Relaxed point defects in Ba3SiO5 (I4/mcm)

Each is one defect in a periodic cell, named by the atoms that it adds and removes. Nearby atoms may have rearranged, and its site needn't be the most stable one. Unless it was free, the lattice is the bulk crystal's, which may come from another functional.

V in place of one Si atom (Ba24O40Si7V, charge +1), loosely relaxed in r2SCAN:
72
Lattice="-7.2989 -7.2989 0 7.2989 -7.2989 0 0 0 11.2726" pbc="T T T"
O -3.643 -10.944 0.006
Ba 4.974 -8.618 0.004
O -7.293 -7.293 0.004
O -0.004 -7.305 0.006
Ba 2.327 -5.979 0.003
O -3.654 -3.654 0.004
O 0.974 -11.925 1.794
O -0.977 -9.971 1.804
O -4.581 -8.23 1.828
O 2.718 -8.231 1.845
O -2.718 -6.367 1.828
O 4.585 -6.364 1.849
O 0.931 -4.578 1.84
O -0.93 -2.719 1.839
V 0.002 -10.95 2.818
Si -3.65 -7.298 2.809
Si 3.651 -7.298 2.827
Ba 0.001 -7.209 2.814
Ba -3.562 -3.649 2.818
Si 0 -3.648 2.818
Ba 3.56 -3.649 2.82
Ba 0.001 -0.089 2.814
O -0.971 -11.925 3.84
O 0.982 -9.974 3.833
O -2.716 -8.231 3.789
O 4.581 -8.231 3.807
O -4.584 -6.365 3.788
O 2.717 -6.368 3.807
O -0.93 -4.579 3.795
O 0.93 -2.719 3.796
O -0.004 -14.592 5.629
O -3.642 -10.953 5.627
O 3.645 -10.943 5.63
Ba -4.968 -8.622 5.632
O 0.006 -7.305 5.627
Ba -2.329 -5.977 5.631
Ba 1.345 -12.29 5.694
Ba -1.345 -9.605 5.694
Ba 2.358 -8.595 5.688
Ba 4.943 -6.004 5.687
Ba 1.321 -4.965 5.653
Ba -1.318 -2.332 5.652
O -0.931 -11.877 7.472
O 0.93 -10.017 7.471
O -2.719 -8.227 7.46
O 4.581 -8.228 7.488
O -4.579 -6.37 7.462
O 2.721 -6.369 7.489
O -0.929 -4.581 7.472
O 0.93 -2.72 7.472
Si -3.648 -7.299 8.438
Ba -3.625 -3.649 8.449
Ba 3.627 -3.649 8.448
Si 0 -10.948 8.453
Ba 0.001 -7.277 8.455
Si 3.651 -7.299 8.469
Si 0.001 -3.65 8.453
Ba 0 -0.022 8.454
O 0.932 -11.878 9.434
O -0.929 -10.019 9.436
O -4.577 -8.23 9.418
O 2.722 -8.228 9.446
O -2.718 -6.37 9.418
O 4.58 -6.369 9.446
O 0.931 -4.58 9.436
O -0.93 -2.72 9.434
Ba -1.341 -12.294 11.215
Ba 1.343 -9.604 11.216
Ba -2.353 -8.591 11.222
Ba -4.944 -6.006 11.22
Ba -1.316 -4.97 11.256
Ba 1.317 -2.329 11.255

V in place of one Si atom (Ba24O40Si7V, charge -1, atomic moments summing to 1.8 μB), loosely relaxed in r2SCAN:
72
Lattice="-7.2989 -7.2989 0 7.2989 -7.2989 0 0 0 11.2726" pbc="T T T"
Ba 4.971 -8.621 0.011
Ba 2.329 -5.978 0.012
Ba -1.32 -4.967 0.017
Ba 1.32 -2.33 0.016
O 1.015 -11.965 1.63
O -1.017 -9.927 1.633
O -4.577 -8.231 1.845
O 2.724 -8.224 1.819
O -2.715 -6.372 1.845
O 4.578 -6.372 1.825
O 0.928 -4.576 1.833
O -0.925 -2.719 1.833
Ba 0.004 -14.527 2.819
Ba -3.576 -10.942 2.817
V 0.001 -10.947 2.844
Ba 3.579 -10.95 2.817
Ba -0.003 -7.371 2.818
Si -3.648 -7.3 2.821
Si 3.65 -7.3 2.813
Si 0.001 -3.648 2.818
O -2.722 -8.227 3.816
O 4.577 -8.231 3.792
O -4.576 -6.37 3.809
O 2.719 -6.372 3.792
O -0.927 -4.574 3.803
O 0.928 -2.722 3.804
O -1.042 -11.988 3.962
O 1.048 -9.906 3.958
Ba -4.975 -8.623 5.628
Ba -2.323 -5.974 5.627
Ba 1.319 -4.969 5.618
Ba -1.318 -2.33 5.62
Ba 1.316 -12.265 5.666
Ba -1.315 -9.633 5.67
Ba 2.353 -8.595 5.684
O -0.003 -7.276 5.665
Ba 4.947 -6.002 5.682
O -3.625 -3.653 5.668
O 3.626 -3.645 5.668
O 0.004 -0.024 5.664
O -4.578 -6.37 7.449
O -0.93 -11.883 7.476
O 0.932 -10.019 7.474
O -2.719 -8.227 7.453
O 4.588 -8.232 7.509
O 2.714 -6.361 7.51
O -0.924 -4.579 7.47
O 0.928 -2.723 7.47
Si 0.001 -10.95 8.45
Si -3.649 -7.297 8.429
Ba 0.003 -7.278 8.46
Si 3.65 -7.298 8.479
Si 0.001 -3.65 8.455
Ba 3.63 -3.652 8.462
Ba -3.629 -3.649 8.461
Ba 0 -0.019 8.459
O 0.936 -11.883 9.417
O -0.933 -10.016 9.415
O -4.587 -8.234 9.395
O -2.713 -6.359 9.394
O 0.93 -4.576 9.439
O -0.929 -2.723 9.436
O 2.719 -8.23 9.45
O 4.58 -6.368 9.453
Ba -2.349 -8.598 11.228
O 0.005 -7.269 11.241
Ba -4.947 -5.999 11.231
O 3.622 -3.654 11.245
O -3.621 -3.645 11.246
O -0.004 -0.028 11.243
Ba -1.304 -12.251 11.259
Ba 1.305 -9.645 11.256

V in place of one Si atom (Ba24O40Si7V, charge -3, atomic moments summing to 3 μB), loosely relaxed in r2SCAN:
72
Lattice="-7.2989 -7.2989 0 7.2989 -7.2989 0 0 0 11.2726" pbc="T T T"
Ba 4.973 -8.618 0.031
Ba 2.326 -5.976 0.048
Ba 1.321 -2.318 0.048
Ba -1.323 -4.979 0.062
O 1.153 -11.871 1.522
O -1.153 -10.01 1.532
O -4.589 -8.215 1.833
O 2.739 -8.236 1.83
O -2.705 -6.395 1.837
O 4.565 -6.371 1.838
O 0.928 -4.556 1.826
O -0.916 -2.712 1.815
Ba -0.001 -14.319 2.813
V -0.002 -10.953 2.816
Ba -3.401 -10.942 2.814
Ba 3.404 -10.942 2.819
Ba 0 -7.611 2.811
Si -3.649 -7.304 2.812
Si 3.65 -7.305 2.83
Si 0.001 -3.634 2.815
O -2.738 -8.235 3.811
O 4.59 -8.217 3.808
O -4.565 -6.37 3.803
O 2.705 -6.396 3.805
O -0.927 -4.556 3.804
O 0.917 -2.712 3.814
O -1.15 -11.874 4.113
O 1.155 -10.013 4.099
Ba 1.271 -12.226 5.642
Ba -4.977 -8.628 5.606
Ba -2.317 -5.971 5.59
Ba 1.318 -4.969 5.574
Ba -1.311 -2.323 5.59
Ba -1.271 -9.672 5.654
Ba 2.372 -8.609 5.708
O 0.009 -7.276 5.665
Ba 4.925 -5.995 5.696
O -3.581 -3.662 5.722
O 3.584 -3.633 5.716
O -0.005 -0.02 5.668
O -2.702 -8.215 7.444
O -4.572 -6.367 7.426
O -0.937 -11.9 7.503
O 0.937 -10.016 7.502
O 4.595 -8.233 7.546
O 2.72 -6.351 7.526
O -0.919 -4.589 7.471
O 0.92 -2.725 7.47
Si -3.646 -7.292 8.405
Ba 0 -7.284 8.449
Ba 3.638 -3.661 8.443
Ba 0 -0.008 8.446
Si 0.001 -10.957 8.456
Si 3.647 -7.293 8.499
Ba -3.636 -3.661 8.457
Si 0.001 -3.656 8.457
O 0.938 -11.899 9.409
O -0.935 -10.016 9.41
O -4.594 -8.233 9.358
O -2.719 -6.35 9.377
O 0.922 -4.589 9.442
O -0.917 -2.725 9.443
O 2.702 -8.216 9.459
O 4.573 -6.367 9.477
Ba -2.372 -8.6 11.202
O -0.005 -7.274 11.235
Ba -4.916 -5.997 11.215
O 3.584 -3.661 11.183
O -3.581 -3.63 11.188
O 0.008 -0.02 11.231
Ba -1.274 -12.231 11.27
Ba 1.275 -9.666 11.258

V in place of one Si atom (Ba24O40Si7V, charge -2, atomic moments summing to 2.4 μB), loosely relaxed in r2SCAN:
72
Lattice="-7.2989 -7.2989 0 7.2989 -7.2989 0 0 0 11.2726" pbc="T T T"
Ba 4.973 -8.622 0.027
Ba 2.323 -5.976 0.029
Ba -1.321 -4.972 0.038
Ba 1.318 -2.329 0.037
O 0.998 -11.955 1.544
O -1.006 -9.939 1.541
O -4.577 -8.229 1.833
O 2.723 -8.226 1.837
O -2.717 -6.372 1.834
O 4.579 -6.369 1.843
O 0.925 -4.572 1.829
O -0.924 -2.72 1.828
Ba -0.002 -14.425 2.812
Ba -3.471 -10.943 2.816
V 0 -10.944 2.818
Ba 3.472 -10.942 2.814
Ba -0.001 -7.485 2.81
Si -3.649 -7.299 2.807
Si 3.65 -7.3 2.828
Si 0 -3.647 2.818
O -2.723 -8.227 3.798
O 4.578 -8.231 3.801
O -4.578 -6.368 3.791
O 2.719 -6.372 3.802
O -0.926 -4.571 3.807
O 0.926 -2.721 3.806
O -0.997 -11.956 4.092
O 1.008 -9.94 4.095
Ba -4.97 -8.626 5.614
Ba -2.324 -5.979 5.612
Ba 1.323 -4.965 5.599
Ba -1.316 -2.326 5.602
Ba 1.292 -12.24 5.665
Ba -1.294 -9.658 5.666
Ba 2.361 -8.593 5.698
O 0.001 -7.263 5.668
Ba 4.945 -6.008 5.692
O -3.61 -3.652 5.673
O 3.616 -3.649 5.667
O 0.006 -0.037 5.664
O -4.578 -6.37 7.448
O -0.935 -11.891 7.497
O 0.94 -10.013 7.499
O -2.718 -8.227 7.455
O 4.592 -8.233 7.524
O 2.712 -6.358 7.522
O -0.924 -4.58 7.47
O 0.928 -2.723 7.47
Si -3.65 -7.297 8.423
Ba 3.633 -3.65 8.44
Ba 0.001 -0.015 8.442
Si 0.001 -10.952 8.455
Ba -0.001 -7.281 8.451
Si 3.651 -7.297 8.488
Ba -3.634 -3.652 8.454
Si 0.002 -3.651 8.455
O 0.938 -11.889 9.413
O -0.94 -10.015 9.409
O -4.59 -8.234 9.387
O -2.715 -6.355 9.388
O 0.93 -4.575 9.441
O -0.928 -2.725 9.439
O 2.721 -8.228 9.457
O 4.577 -6.367 9.462
Ba -1.288 -12.239 11.25
Ba 1.29 -9.659 11.248
Ba -2.352 -8.585 11.212
O 0.006 -7.262 11.228
Ba -4.939 -6.003 11.219
O 3.615 -3.651 11.231
O -3.613 -3.645 11.237
O -0.002 -0.037 11.228

V in place of one Si atom (Ba24O40Si7V, atomic moments summing to 0.9 μB), loosely relaxed in r2SCAN:
72
Lattice="-7.2989 -7.2989 0 7.2989 -7.2989 0 0 0 11.2726" pbc="T T T"
Ba 4.968 -8.611 0.01
Ba 2.334 -5.978 0.009
Ba -1.314 -4.97 0.006
Ba 1.336 -2.325 -0.001
O 0.006 -0.006 0.002
O 1.054 -11.865 1.708
O -1.039 -10.011 1.719
O -4.575 -8.229 1.84
O 2.717 -8.224 1.842
O -2.718 -6.364 1.836
O 4.589 -6.369 1.845
O 0.933 -4.575 1.838
O -0.921 -2.713 1.837
Ba -3.639 -10.944 2.813
V 0.008 -10.944 2.819
Ba 3.647 -10.944 2.817
Si -3.647 -7.295 2.818
Ba 0.002 -7.271 2.818
Si 3.652 -7.297 2.826
Si 0.004 -3.645 2.819
Ba 0.001 -0.016 2.815
O -2.712 -8.221 3.802
O 4.581 -8.232 3.805
O -4.584 -6.366 3.799
O 2.721 -6.365 3.805
O -0.923 -4.578 3.799
O 0.931 -2.713 3.8
O -1.039 -11.873 3.923
O 1.059 -10.023 3.928
Ba -4.966 -8.622 5.634
O 0.01 -7.291 5.637
Ba -2.32 -5.974 5.628
Ba 1.322 -4.961 5.637
Ba -1.316 -2.331 5.637
O 0.002 -0.002 5.639
Ba 1.33 -12.265 5.677
Ba -1.32 -9.62 5.674
Ba 2.36 -8.6 5.687
Ba 4.951 -5.997 5.675
O -3.623 -3.654 5.663
O 3.636 -3.643 5.659
O -0.931 -11.876 7.478
O 0.93 -10.012 7.48
O -2.713 -8.223 7.46
O 4.593 -8.221 7.495
O -4.573 -6.367 7.46
O 2.724 -6.359 7.496
O -0.923 -4.579 7.477
O 0.932 -2.716 7.474
Si -3.644 -7.296 8.437
Ba -3.625 -3.642 8.448
Si 0.001 -10.946 8.455
Ba 0.007 -7.284 8.454
Si 3.656 -7.293 8.47
Si 0.005 -3.647 8.456
Ba 3.629 -3.64 8.458
Ba 0.007 -0.011 8.459
O 0.931 -11.881 9.43
O -0.929 -10.017 9.435
O -4.577 -8.226 9.414
O 2.726 -8.223 9.446
O -2.71 -6.364 9.412
O 4.585 -6.365 9.448
O 0.93 -4.577 9.44
O -0.924 -2.716 9.438
Ba -1.322 -12.272 11.244
Ba 1.335 -9.62 11.232
Ba -2.358 -8.603 11.232
Ba -4.947 -6.001 11.23
O 3.635 -3.657 11.25
O -3.623 -3.646 11.243
O -0.003 -7.294 11.271

V in place of one Si atom (Ba24O40Si7V, charge +2, atomic moments summing to 0.8 μB), loosely relaxed in r2SCAN:
72
Lattice="-7.2989 -7.2989 0 7.2989 -7.2989 0 0 0 11.2726" pbc="T T T"
O -3.638 -10.941 0.007
Ba 4.973 -8.614 0.006
O -7.289 -7.29 0.004
O 0.001 -7.302 0.007
Ba 2.338 -5.974 0.004
O -3.651 -3.651 0.007
O 0.975 -11.919 1.788
O -0.972 -9.967 1.802
O -4.578 -8.225 1.826
O 2.721 -8.228 1.842
O -2.714 -6.363 1.828
O 4.589 -6.364 1.848
O 0.933 -4.575 1.836
O -0.925 -2.716 1.836
V 0.007 -10.946 2.819
Si -3.647 -7.294 2.811
Si 3.653 -7.297 2.828
Ba 0.006 -7.205 2.82
Ba -3.556 -3.644 2.817
Si 0.004 -3.646 2.819
Ba 3.56 -3.647 2.818
Ba 0.003 -0.088 2.82
O -0.966 -11.923 3.843
O 0.987 -9.976 3.841
O -2.714 -8.227 3.795
O 4.582 -8.231 3.813
O -4.582 -6.361 3.792
O 2.719 -6.367 3.811
O -0.926 -4.574 3.801
O 0.933 -2.716 3.8
O 0.002 -14.586 5.633
O -3.636 -10.948 5.63
O 3.649 -10.941 5.637
Ba -4.966 -8.614 5.634
O 0.011 -7.302 5.633
Ba -2.326 -5.978 5.632
Ba 1.348 -12.289 5.698
Ba -1.338 -9.599 5.695
Ba 2.365 -8.586 5.692
Ba 4.943 -6.009 5.688
Ba 1.322 -4.961 5.654
Ba -1.31 -2.324 5.654
O -0.928 -11.874 7.47
O 0.931 -10.016 7.469
O -2.715 -8.224 7.46
O 4.585 -8.224 7.488
O -4.573 -6.367 7.463
O 2.725 -6.364 7.488
O -0.925 -4.576 7.47
O 0.934 -2.717 7.472
Si -3.643 -7.296 8.441
Si 0.003 -10.945 8.456
Ba 0.003 -7.274 8.456
Si 3.654 -7.295 8.471
Ba -3.621 -3.646 8.457
Si 0.004 -3.647 8.456
Ba 3.632 -3.647 8.461
Ba 0.003 -0.019 8.455
O 0.933 -11.876 9.44
O -0.924 -10.018 9.445
O -4.573 -8.226 9.424
O 2.723 -8.226 9.448
O -2.712 -6.367 9.422
O 0.931 -4.577 9.443
O -0.927 -2.718 9.441
O 4.583 -6.369 9.453
Ba -1.345 -12.294 11.213
Ba 1.351 -9.6 11.212
Ba -2.357 -8.586 11.223
Ba -4.934 -6.006 11.219
Ba -1.314 -4.965 11.258
Ba 1.324 -2.328 11.256

One interstitial Li atom (Ba24LiO40Si8, charge +1), loosely relaxed in r2SCAN:
73
Lattice="-7.2989 -7.2989 0 7.2989 -7.2989 0 0 0 11.2726" pbc="T T T"
Ba 1.335 -9.617 0.026
O -3.651 -10.917 0.051
Ba -1.335 -4.995 0.065
O -3.637 -3.7 0.183
O -4.746 -8.067 1.729
O 0.756 -11.902 1.766
O 2.761 -8.16 1.828
O 4.68 -6.379 1.813
O 0.973 -4.502 1.819
O -0.823 -2.587 1.804
O -0.958 -9.904 1.94
O -2.404 -6.874 2.02
Ba 0.399 -6.995 2.736
Ba -0.019 -14.566 2.795
Si -0.026 -10.943 2.833
Li -1.723 -8.535 2.789
Si -3.756 -7.377 2.819
Si 3.736 -7.27 2.801
Ba 3.553 -3.734 2.826
Si 0.036 -3.557 2.798
Ba 3.648 -10.848 2.855
O -4.486 -6.223 3.691
O -0.955 -4.503 3.695
O -0.976 -11.805 3.849
O 1.031 -10.1 3.752
O 4.598 -8.229 3.8
O 2.826 -6.29 3.766
O 0.974 -2.719 3.842
O -3.147 -8.51 3.867
O -0.056 -7.337 5.311
Ba -2.326 -5.975 5.534
O 0.015 -14.57 5.56
Ba 1.338 -12.25 5.623
Ba 2.321 -8.626 5.606
Ba -1.313 -2.321 5.639
O 3.672 -10.921 5.69
Ba -1.349 -9.656 5.7
Ba 4.977 -5.981 5.666
Ba 1.314 -4.958 5.681
Ba -5.017 -8.629 5.757
O 3.615 -3.69 5.793
O 0.884 -9.944 7.43
O -4.544 -6.322 7.44
O -0.897 -4.68 7.435
O -0.87 -11.901 7.487
O 4.613 -8.194 7.46
O -2.618 -8.119 7.471
O 2.599 -6.492 7.453
O 0.835 -2.713 7.517
Ba -0.02 -14.564 8.418
Si 0.032 -10.917 8.439
Si 3.621 -7.327 8.431
Si -3.618 -7.239 8.429
Ba -3.643 -3.664 8.43
Ba -0.004 -7.295 8.464
Si -0.056 -3.713 8.461
Ba 3.641 -3.652 8.451
O -4.553 -8.232 9.342
O 1.018 -11.787 9.413
O -0.93 -10.029 9.427
O 2.78 -8.299 9.45
O 4.487 -6.296 9.373
O 0.922 -4.596 9.438
O -1.054 -2.865 9.444
O -2.761 -6.314 9.483
Ba -2.348 -8.61 11.132
O 7.265 -7.273 11.088
Ba -1.326 -12.255 11.224
Ba 4.977 -8.623 11.235
O 0.043 -7.294 11.189
Ba -5.017 -5.953 11.24
Ba 2.369 -5.958 11.182
Ba 1.299 -2.302 11.188

One interstitial Li atom (Ba24LiO40Si8, charge -1), loosely relaxed in r2SCAN:
73
Lattice="-7.2989 -7.2989 0 7.2989 -7.2989 0 0 0 11.2726" pbc="T T T"
O -3.654 -10.92 0.01
Ba -1.356 -5.02 0.092
O -3.647 -3.684 0.127
O -4.853 -8.104 1.712
O 0.826 -11.85 1.786
O -0.934 -9.915 1.846
O 2.843 -8.248 1.829
O 4.659 -6.358 1.841
O 0.964 -4.448 1.784
O -0.892 -2.603 1.832
O -2.569 -6.809 1.91
Li -1.779 -8.551 2.734
Ba 0.409 -7.088 2.7
Ba -0.02 -14.575 2.796
Si -0.009 -10.884 2.819
Ba 3.626 -10.865 2.837
Si -3.842 -7.395 2.773
Si 3.738 -7.291 2.813
Ba 3.515 -3.74 2.82
Si 0.009 -3.57 2.795
O -4.573 -6.264 3.678
O -0.946 -4.557 3.685
O -0.957 -11.775 3.81
O 1.033 -10.035 3.756
O -3.247 -8.548 3.788
O 4.635 -8.212 3.823
O 2.812 -6.346 3.799
O 0.929 -2.718 3.845
Ba -2.28 -6.075 5.483
O 0.013 -14.582 5.578
Ba 1.336 -12.237 5.59
Ba -1.336 -9.519 5.631
Ba 5 -5.947 5.627
O -3.605 -3.655 5.637
Ba -1.307 -2.342 5.641
Ba -5.002 -8.633 5.748
Ba 2.351 -8.607 5.66
Ba 1.329 -4.936 5.704
O 3.636 -3.676 5.733
O 0.128 -7.236 5.802
O 0.968 -10.039 7.441
O 4.611 -8.204 7.447
O -4.559 -6.324 7.42
O -0.954 -4.593 7.41
O -0.849 -11.955 7.472
O -2.655 -8.154 7.541
O 2.76 -6.339 7.486
O 0.883 -2.726 7.572
Ba -0.002 -14.553 8.433
Ba -3.542 -10.969 8.392
Si 0.043 -10.962 8.422
Ba -0.011 -7.276 8.446
Si 3.683 -7.291 8.443
Si -3.645 -7.22 8.44
Ba -3.625 -3.706 8.393
Si -0.081 -3.699 8.471
O 0.979 -11.847 9.439
O -0.914 -10.045 9.386
O -4.607 -8.153 9.387
O 2.759 -8.233 9.418
O 4.617 -6.369 9.427
O -1.053 -2.812 9.445
O -2.767 -6.274 9.458
O 0.806 -4.654 9.46
Ba -2.348 -8.623 11.126
Ba 4.965 -8.617 11.24
O 7.259 -7.277 11.163
Ba 2.348 -5.955 11.201
Ba 1.281 -2.309 11.162
Ba -1.31 -12.252 11.266
Ba 1.329 -9.621 11.257
O 0.038 -7.31 11.254
Ba -5.004 -5.961 11.263

One interstitial Li atom (Ba24LiO40Si8, atomic moments summing to 0.5 μB), relaxed in r2SCAN:
73
Lattice="-7.2989 -7.2989 0 7.2989 -7.2989 0 0 0 11.2726" pbc="T T T"
O -3.658 -10.914 0.044
Ba -1.341 -5.017 0.083
O -3.644 -3.697 0.169
O -4.846 -8.054 1.707
O 0.794 -11.874 1.78
O 2.801 -8.209 1.824
O 4.669 -6.371 1.833
O 0.96 -4.493 1.804
O -0.858 -2.601 1.819
O -0.942 -9.918 1.854
O -2.503 -6.868 1.951
Ba 0.405 -7.088 2.741
Si -0.017 -10.898 2.819
Ba 3.628 -10.85 2.849
Li -1.787 -8.583 2.764
Si -3.827 -7.387 2.784
Si 3.734 -7.288 2.809
Ba 7.269 -7.27 2.789
Ba 3.524 -3.758 2.824
Si 0.014 -3.58 2.796
O 1.036 -10.041 3.738
O -4.527 -6.232 3.684
O -0.97 -4.537 3.69
O -0.97 -11.761 3.831
O -3.268 -8.559 3.8
O 4.611 -8.23 3.813
O 2.814 -6.329 3.786
O 0.944 -2.741 3.848
O 0.019 -14.57 5.549
Ba -2.289 -6.013 5.502
Ba 1.34 -12.234 5.593
Ba 4.998 -5.956 5.64
Ba -1.311 -2.331 5.636
Ba -1.326 -9.562 5.655
Ba -5.015 -8.634 5.747
Ba 2.346 -8.611 5.652
O 0.097 -7.245 5.696
Ba 1.325 -4.947 5.701
O -3.607 -3.65 5.673
O 3.644 -3.68 5.797
O 0.932 -10 7.431
O -4.569 -6.321 7.433
O -0.935 -4.624 7.428
O -0.837 -11.951 7.47
O 4.647 -8.188 7.467
O -2.637 -8.107 7.477
O 2.712 -6.409 7.472
O 0.83 -2.689 7.537
Ba -0.007 -14.551 8.429
Ba -3.608 -10.972 8.434
Si 0.037 -10.945 8.423
Ba 0.016 -7.271 8.419
Si 3.675 -7.304 8.447
Si -3.636 -7.227 8.426
Ba -3.622 -3.688 8.419
Si -0.069 -3.697 8.466
O 0.999 -11.804 9.436
O -0.942 -10.048 9.384
O 2.79 -8.274 9.43
O -4.565 -8.213 9.354
O 4.559 -6.324 9.422
O 0.896 -4.615 9.421
O -2.779 -6.289 9.468
O -1.051 -2.858 9.472
Ba -2.335 -8.615 11.114
O 7.254 -7.273 11.106
Ba -1.318 -12.244 11.249
Ba 4.975 -8.626 11.242
O 0.056 -7.295 11.234
Ba -5.024 -5.958 11.245
Ba 2.358 -5.955 11.192
Ba 1.286 -2.309 11.179
Ba 1.33 -9.618 11.259
